Relaxed structures from a DFT study of 4H-SiC (P63mc) with B on 2.08% of the C sites (1.0×10²¹ cm⁻³); periodic array of neutral dopants, site beside 4 Si (quasi-cubic), at the undoped r2SCAN lattice

They can include metastable forms, forms that only their symmetry keeps from distorting, and reference structures, such as a clean host or a free molecule. Many lattices were held, and may come from another functional.

A doped cell (1 B, 47 C and 48 Si atoms, net moment 0.6 μB), relaxed in r2SCAN on the undoped crystal's lattice:
96
Lattice="0 0 -10.0772 -9.2335 -5.3309 0 -9.2335 5.3309 0" pbc="T T T"
Si -10.772 -2.669 -10.076
Si -7.691 -2.664 -10.075
Si -4.614 -2.664 -10.076
Si -15.386 0.003 -10.075
Si -12.311 -0.004 -10.075
Si -9.234 -0.004 -10.075
Si -6.159 0.003 -10.075
Si -7.698 2.667 -10.076
Si -4.621 2.667 -10.075
C -9.218 -5.322 -8.22
C -10.772 -2.668 -8.187
C -7.692 -2.664 -8.188
C -4.614 -2.664 -8.187
C -15.386 0.002 -8.188
C -12.311 -0.003 -8.188
C -9.233 -0.003 -8.188
C -6.159 0.002 -8.188
C -3.093 0.009 -8.22
C -10.772 2.648 -8.22
C -7.697 2.667 -8.187
C -4.62 2.667 -8.188
Si -9.231 -3.559 -7.559
Si -6.153 -3.552 -7.557
Si -16.931 -0.884 -7.559
Si -13.85 -0.888 -7.557
Si -10.772 -0.892 -7.557
Si -7.695 -0.888 -7.557
Si -4.614 -0.884 -7.559
Si -1.539 -0.888 -7.601
Si -12.306 1.777 -7.559
Si -9.239 1.777 -7.559
Si -6.158 1.779 -7.557
Si -3.08 1.772 -7.559
C -6.153 -3.552 -5.663
C -12.325 -3.535 -5.664
C -9.219 -3.535 -5.664
C -16.905 -0.886 -5.664
C -13.85 -0.888 -5.664
C -10.772 -0.892 -5.663
C -7.695 -0.888 -5.664
C -4.64 -0.886 -5.664
B -1.539 -0.888 -5.675
C -12.32 1.755 -5.664
C -9.224 1.755 -5.664
C -6.159 1.779 -5.663
Si -9.202 -5.313 -5.012
Si -10.772 -2.671 -5.04
Si -7.686 -2.66 -5.035
Si -4.612 -2.663 -5.04
Si -15.38 0.005 -5.035
Si -12.312 -0.011 -5.035
Si -9.233 -0.011 -5.035
Si -6.165 0.005 -5.035
Si -3.109 0.018 -5.012
Si -10.772 2.629 -5.012
Si -7.699 2.668 -5.04
Si -4.626 2.671 -5.035
C -10.772 -2.667 -3.151
C -4.616 -2.665 -3.151
C -7.696 2.666 -3.151
C -9.217 -5.322 -3.125
C -7.691 -2.663 -3.149
C -15.385 0.002 -3.149
C -12.312 -0.005 -3.149
C -9.233 -0.005 -3.149
C -6.16 0.002 -3.149
C -3.094 0.009 -3.125
C -10.772 2.647 -3.125
C -4.621 2.668 -3.149
Si -7.683 -4.436 -2.509
Si -15.392 -1.774 -2.517
Si -12.312 -1.781 -2.517
Si -9.232 -1.781 -2.517
Si -6.153 -1.774 -2.517
Si -3.078 -1.777 -2.518
Si -13.846 0.889 -2.517
Si -10.772 0.876 -2.509
Si -7.698 0.889 -2.517
Si -4.628 0.895 -2.509
Si -1.539 0.888 -2.518
Si -9.234 3.554 -2.518
C -10.772 -4.441 -0.627
C -7.682 -4.435 -0.625
C -15.392 -1.774 -0.623
C -12.313 -1.781 -0.623
C -9.232 -1.781 -0.623
C -6.153 -1.774 -0.623
C -3.079 -1.778 -0.627
C -13.846 0.889 -0.623
C -10.772 0.874 -0.625
C -7.698 0.889 -0.623
C -4.629 0.896 -0.625
C -9.232 3.553 -0.627
Si -9.226 -5.327 -0.014
Si -3.085 0.004 -0.014
Si -10.772 2.657 -0.014

A doped cell (1 B, 47 C and 48 Si atoms, net moment 0.1 μB), relaxed in r2SCAN on the undoped crystal's lattice:
96
Lattice="0 0 -10.0772 -9.2335 -5.3309 0 -9.2335 5.3309 0" pbc="T T T"
C -4.618 -2.666 -8.188
C -10.786 -2.642 -8.189
C -7.681 -2.642 -8.189
C -15.362 0 -8.189
C -12.311 0 -8.19
C -9.233 0.002 -8.188
C -6.156 0 -8.19
C -3.105 0 -8.189
B 0 0 -8.19
C -10.786 2.642 -8.189
C -7.681 2.642 -8.189
C -4.615 2.665 -8.188
Si -6.159 -3.556 -7.556
Si -13.84 -0.891 -7.556
Si -10.775 -0.878 -7.556
Si -7.692 -0.878 -7.556
Si -4.627 -0.891 -7.556
Si -12.319 1.77 -7.556
Si -9.233 1.781 -7.556
Si -6.148 1.77 -7.556
Si -3.074 1.775 -7.556
Si -9.233 -3.517 -7.543
Si -1.571 -0.907 -7.543
Si -7.662 4.424 -7.543
C -6.158 -3.555 -5.661
C -13.845 -0.891 -5.663
C -10.773 -0.883 -5.663
C -7.694 -0.883 -5.663
C -4.622 -0.891 -5.663
C -12.316 1.774 -5.663
C -9.233 1.779 -5.661
C -6.151 1.774 -5.663
C -3.076 1.776 -5.661
C -9.233 -3.534 -5.642
C -1.556 -0.898 -5.642
C -7.677 4.433 -5.642
Si 0 0 -5.055
Si -10.773 -2.659 -5.034
Si -7.694 -2.659 -5.034
Si -4.619 -2.667 -5.037
Si -15.383 -0.002 -5.034
Si -12.311 0 -5.035
Si -9.233 0.003 -5.037
Si -6.156 0 -5.035
Si -3.084 -0.002 -5.034
Si -10.777 2.662 -5.034
Si -7.69 2.662 -5.034
Si -4.614 2.664 -5.037
C -10.775 -2.66 -3.15
C -7.692 -2.66 -3.15
C -15.383 0 -3.15
C -3.084 0 -3.15
C 0 0 -3.16
C -10.775 2.66 -3.15
C -7.692 2.66 -3.15
C -4.616 -2.665 -3.15
C -12.311 0 -3.148
C -9.233 0 -3.15
C -6.156 0 -3.148
C -4.617 2.666 -3.15
Si -7.69 -4.44 -2.532
Si -12.313 -1.776 -2.516
Si -9.233 -1.777 -2.518
Si -6.154 -1.776 -2.516
Si -3.077 -1.777 -2.518
Si -13.849 0.89 -2.516
Si -10.772 0.886 -2.516
Si -7.695 0.886 -2.516
Si -4.618 0.89 -2.516
Si -1.544 0.891 -2.532
Si -9.233 3.549 -2.532
Si -6.156 3.554 -2.518
C -7.682 -4.435 -0.649
C -12.313 -1.775 -0.624
C -9.233 -1.777 -0.624
C -6.154 -1.775 -0.624
C -3.077 -1.777 -0.624
C -13.848 0.889 -0.624
C -10.773 0.886 -0.624
C -7.694 0.886 -0.624
C -4.619 0.889 -0.624
C -1.552 0.896 -0.649
C -9.233 3.539 -0.649
C -6.156 3.554 -0.624
Si -10.773 -2.668 0
Si -7.694 -2.668 0
Si -4.617 -2.665 0.001
Si -15.391 0.001 0
Si -12.311 0 0
Si -9.233 0 0.001
Si -6.156 0 0
Si -3.076 0.001 0
Si 0 0 -0.038
Si -10.77 2.666 0
Si -7.697 2.666 0
Si -4.617 2.666 0.001
